Relaxed surfaces of RuZnP2O7 (P21/c)

Miller indices refer to the conventional cell with roughly a = 7.0 Å, b = 8.3 Å, c = 9.1 Å, beta = 113.8°. A slab's termination, or an adsorbate's site, needn't be the most stable one. Unless it was free, the lattice is the bulk crystal's, which may come from another functional.

A (110) slab (56 O, 16 P, 8 Ru and 8 Zn atoms), relaxed in RPBE with the first 57 atoms held:
88
Lattice="9.1193 0 0 -2.8 10.9132 0 0 0 24.1985" pbc="T T F"
O 3.542 9.058 5.915
O 5.472 7.326 6.003
O 4.701 1.563 6.304
O 0.161 1.818 6.26
O 7.453 3.61 6.266
O 1.052 6.9 6.294
O -0.356 9.067 6.447
Zn 2.534 10.622 6.512
Ru 6.556 5.484 6.551
Ru 1.421 0.198 6.726
O 3.413 3.774 6.698
P 4.452 8.149 6.79
Zn 2.506 5.683 7.004
P 8.373 2.715 7.127
P 0.015 7.723 7.077
P 3.846 2.42 7.274
O -1.202 6.797 7.515
O 5.246 9.337 7.644
O 0.26 3.858 7.803
O 3.692 7.223 7.795
O 2.687 1.512 7.859
O 7.671 1.948 8.247
O 2.069 10.228 8.353
O 4.767 2.721 8.619
O 5.904 5.033 8.604
O 0.622 8.061 8.586
O -2.097 10.742 8.626
O 1.766 5.427 8.841
P 5.99 9.611 9.034
P 0.727 4.339 9.244
P 1.431 9.247 9.31
P 5.287 3.943 9.544
Zn 7.148 6.413 9.462
O 6.609 8.344 9.577
Ru 2.092 0.823 9.873
O 1.346 3.127 9.971
O -0.461 4.953 10.034
O 4.973 10.302 10.004
Zn 7.25 1.439 10.098
Ru 3.187 6.463 10.116
O 2.444 8.49 10.217
O 0.413 9.995 10.237
O 4.099 4.538 10.348
O 6.326 3.261 10.484
O 3.513 1.772 11.215
O 5.74 0.495 11.35
O 6.625 5.951 11.462
O 4.595 7.456 11.481
Zn 2.588 3.594 11.601
Ru 3.852 9.483 11.583
O 1.181 0.08 11.665
O 8.493 1.906 11.728
O 2.066 5.644 11.695
Ru 7.746 4.21 11.825
O 0.43 7.603 12.122
P 4.552 1.09 12.154
Zn -0.109 9.533 12.237
P 5.623 6.721 12.388
P -0.005 0.711 12.462
P 1.047 6.344 12.668
O 5.27 10.517 12.81
O 3.936 0.002 13.096
O 5.07 2.317 13.077
O 0.015 5.211 13.075
O 6.44 7.91 13.095
O 2.153 3.076 13.447
O 4.994 5.75 13.361
O 7.152 3.525 13.836
O 0.443 1.171 13.91
O 3.349 8.726 13.891
O 1.792 6.618 14.057
O -0.865 9.161 14.187
P 5.992 2.618 14.42
P 1.459 2.322 14.58
P -2.089 8.239 14.615
Zn 4.537 10.274 14.661
P 2.593 7.806 14.905
O 6.427 1.262 14.992
Ru -0.707 4.844 14.973
Zn 4.519 5.335 15.189
O -1.725 6.894 15.246
Ru 0.493 10.471 15.152
O 2.38 1.428 15.439
O 0.552 3.221 15.443
O 5.138 3.474 15.39
O 5.986 9.062 15.386
O 1.58 8.634 15.695
O 3.503 6.898 15.782

A (110) slab with H added as an adsorbate (1 H, 56 O, 16 P, 8 Ru and 8 Zn atoms, net moment 5 μB), relaxed in RPBE with the first 57 atoms held:
89
Lattice="9.1193 0 0 -2.8 10.9132 0 0 0 24.1985" pbc="T T F"
O 3.542 9.058 5.915
O 5.472 7.326 6.003
O 4.701 1.563 6.304
O 0.161 1.818 6.26
O 7.453 3.61 6.266
O 1.052 6.9 6.294
O -0.356 9.067 6.447
Zn 2.534 10.622 6.512
Ru 6.556 5.484 6.551
Ru 1.421 0.198 6.726
O 3.413 3.774 6.698
P 4.452 8.149 6.79
Zn 2.506 5.683 7.004
P 8.373 2.715 7.127
P 0.015 7.723 7.077
P 3.846 2.42 7.274
O -1.202 6.797 7.515
O 5.246 9.337 7.644
O 0.26 3.858 7.803
O 3.692 7.223 7.795
O 2.687 1.512 7.859
O 7.671 1.948 8.247
O 2.069 10.228 8.353
O 4.767 2.721 8.619
O 5.904 5.033 8.604
O 0.622 8.061 8.586
O -2.097 10.742 8.626
O 1.766 5.427 8.841
P 5.99 9.611 9.034
P 0.727 4.339 9.244
P 1.431 9.247 9.31
P 5.287 3.943 9.544
Zn 7.148 6.413 9.462
O 6.609 8.344 9.577
Ru 2.092 0.823 9.873
O 1.346 3.127 9.971
O -0.461 4.953 10.034
O 4.973 10.302 10.004
Zn 7.25 1.439 10.098
Ru 3.187 6.463 10.116
O 2.444 8.49 10.217
O 0.413 9.995 10.237
O 4.099 4.538 10.348
O 6.326 3.261 10.484
O 3.513 1.772 11.215
O 5.74 0.495 11.35
O 6.625 5.951 11.462
O 4.595 7.456 11.481
Zn 2.588 3.594 11.601
Ru 3.852 9.483 11.583
O 1.181 0.08 11.665
O 8.493 1.906 11.728
O 2.066 5.644 11.695
Ru 7.746 4.21 11.825
O 0.43 7.603 12.122
P 4.552 1.09 12.154
Zn -0.109 9.533 12.237
P 5.594 6.684 12.386
P 0 0.715 12.462
P 1.065 6.361 12.678
O 5.286 10.516 12.817
O 5.03 2.303 13.083
O 0.041 5.235 13.127
O 6.385 7.854 13.125
O 1.127 10.909 13.056
O 4.937 5.694 13.32
O 2.189 3.08 13.491
O 7.099 3.53 13.781
O 0.46 1.183 13.916
O 3.386 8.784 13.932
O 1.876 6.7 14.011
O -0.889 9.064 14.205
P 6.002 2.614 14.388
P 1.463 2.332 14.601
P 7.016 8.172 14.62
Zn 4.584 10.299 14.686
P 2.653 7.825 14.921
O 6.466 1.265 14.966
Ru -0.596 4.955 15.112
Zn 4.512 5.287 15.172
O 7.356 6.798 15.248
O 0.529 3.243 15.442
O 5.139 3.444 15.387
O 5.982 8.988 15.414
Ru 0.489 10.45 15.42
O 2.355 1.433 15.493
O 3.553 6.894 15.773
O 1.663 8.659 15.762
H 0.486 5.741 15.926

A (110) slab with H added as an adsorbate (1 H, 56 O, 16 P, 8 Ru and 8 Zn atoms, net moment 1 μB), relaxed in RPBE with the first 57 atoms held:
89
Lattice="9.1193 0 0 -2.8 10.9132 0 0 0 24.1985" pbc="T T F"
O 3.542 9.058 5.915
O 5.472 7.326 6.003
O 4.701 1.563 6.304
O 0.161 1.818 6.26
O 7.453 3.61 6.266
O 1.052 6.9 6.294
O -0.356 9.067 6.447
Zn 2.534 10.622 6.512
Ru 6.556 5.484 6.551
Ru 1.421 0.198 6.726
O 3.413 3.774 6.698
P 4.452 8.149 6.79
Zn 2.506 5.683 7.004
P 8.373 2.715 7.127
P 0.015 7.723 7.077
P 3.846 2.42 7.274
O -1.202 6.797 7.515
O 5.246 9.337 7.644
O 0.26 3.858 7.803
O 3.692 7.223 7.795
O 2.687 1.512 7.859
O 7.671 1.948 8.247
O 2.069 10.228 8.353
O 4.767 2.721 8.619
O 5.904 5.033 8.604
O 0.622 8.061 8.586
O -2.097 10.742 8.626
O 1.766 5.427 8.841
P 5.99 9.611 9.034
P 0.727 4.339 9.244
P 1.431 9.247 9.31
P 5.287 3.943 9.544
Zn 7.148 6.413 9.462
O 6.609 8.344 9.577
Ru 2.092 0.823 9.873
O 1.346 3.127 9.971
O -0.461 4.953 10.034
O 4.973 10.302 10.004
Zn 7.25 1.439 10.098
Ru 3.187 6.463 10.116
O 2.444 8.49 10.217
O 0.413 9.995 10.237
O 4.099 4.538 10.348
O 6.326 3.261 10.484
O 3.513 1.772 11.215
O 5.74 0.495 11.35
O 6.625 5.951 11.462
O 4.595 7.456 11.481
Zn 2.588 3.594 11.601
Ru 3.852 9.483 11.583
O 1.181 0.08 11.665
O 8.493 1.906 11.728
O 2.066 5.644 11.695
Ru 7.746 4.21 11.825
O 0.43 7.603 12.122
P 4.552 1.09 12.154
Zn -0.109 9.533 12.237
P 5.614 6.708 12.387
P -0.009 0.707 12.457
P 1.043 6.342 12.668
O 5.274 10.508 12.814
O 3.933 0.002 13.056
O 5.064 2.317 13.073
O 0.023 5.209 13.08
O 6.441 7.883 13.116
O 4.972 5.744 13.358
O 2.212 3.009 13.494
O 7.127 3.531 13.825
O 0.426 1.168 13.916
O 3.303 8.756 13.95
O 1.776 6.638 14.065
O -0.902 9.127 14.248
P 5.984 2.614 14.406
P 1.482 2.256 14.603
P 6.975 8.186 14.655
Zn 4.507 10.302 14.662
P 2.568 7.802 14.939
O 6.442 1.268 14.988
Ru -0.638 4.829 15.042
Zn 4.492 5.311 15.187
O 7.359 6.841 15.275
O 5.118 3.458 15.384
O 5.919 9.008 15.396
O 2.33 1.29 15.477
O 0.605 3.19 15.474
Ru 0.265 10.265 15.458
O 3.48 6.882 15.795
O 1.555 8.599 15.788
H -0.417 9.902 16.801

A (110) slab with H added as an adsorbate (1 H, 56 O, 16 P, 8 Ru and 8 Zn atoms, net moment 1 μB), relaxed in RPBE with the first 57 atoms held:
89
Lattice="9.1193 0 0 -2.8 10.9132 0 0 0 24.1985" pbc="T T F"
O 3.542 9.058 5.915
O 5.472 7.326 6.003
O 4.701 1.563 6.304
O 0.161 1.818 6.26
O 7.453 3.61 6.266
O 1.052 6.9 6.294
O -0.356 9.067 6.447
Zn 2.534 10.622 6.512
Ru 6.556 5.484 6.551
Ru 1.421 0.198 6.726
O 3.413 3.774 6.698
P 4.452 8.149 6.79
Zn 2.506 5.683 7.004
P 8.373 2.715 7.127
P 0.015 7.723 7.077
P 3.846 2.42 7.274
O -1.202 6.797 7.515
O 5.246 9.337 7.644
O 0.26 3.858 7.803
O 3.692 7.223 7.795
O 2.687 1.512 7.859
O 7.671 1.948 8.247
O 2.069 10.228 8.353
O 4.767 2.721 8.619
O 5.904 5.033 8.604
O 0.622 8.061 8.586
O -2.097 10.742 8.626
O 1.766 5.427 8.841
P 5.99 9.611 9.034
P 0.727 4.339 9.244
P 1.431 9.247 9.31
P 5.287 3.943 9.544
Zn 7.148 6.413 9.462
O 6.609 8.344 9.577
Ru 2.092 0.823 9.873
O 1.346 3.127 9.971
O -0.461 4.953 10.034
O 4.973 10.302 10.004
Zn 7.25 1.439 10.098
Ru 3.187 6.463 10.116
O 2.444 8.49 10.217
O 0.413 9.995 10.237
O 4.099 4.538 10.348
O 6.326 3.261 10.484
O 3.513 1.772 11.215
O 5.74 0.495 11.35
O 6.625 5.951 11.462
O 4.595 7.456 11.481
Zn 2.588 3.594 11.601
Ru 3.852 9.483 11.583
O 1.181 0.08 11.665
O 8.493 1.906 11.728
O 2.066 5.644 11.695
Ru 7.746 4.21 11.825
O 0.43 7.603 12.122
P 4.552 1.09 12.154
Zn -0.109 9.533 12.237
P 5.645 6.746 12.402
P 0.007 0.726 12.464
P 1.046 6.343 12.661
O 5.31 10.509 12.801
O 4.972 2.254 13.137
O 0.007 5.257 13.129
O 6.526 7.929 13.077
O 1.129 10.891 13.059
O 2.113 3.139 13.44
O 5.054 5.881 13.51
O 7.154 3.26 13.704
O 3.296 8.82 13.812
O 0.421 1.244 13.923
O 1.848 6.693 14.049
O -0.992 9.44 14.121
P 6.052 2.408 14.385
P 1.379 2.455 14.576
P -2.045 8.37 14.576
Zn 4.614 10.27 14.652
P 2.41 8.033 14.781
O 6.42 1.014 14.917
Zn 6.172 5.003 14.904
Ru -0.486 5.226 15.196
Ru 0.356 10.709 15.213
O -1.43 7.163 15.291
O 5.332 3.255 15.444
O 0.497 3.385 15.43
O 5.945 9.019 15.39
O 2.283 1.587 15.507
O 1.33 8.829 15.489
O 3.344 7.361 15.906
H 2.881 7.337 16.761
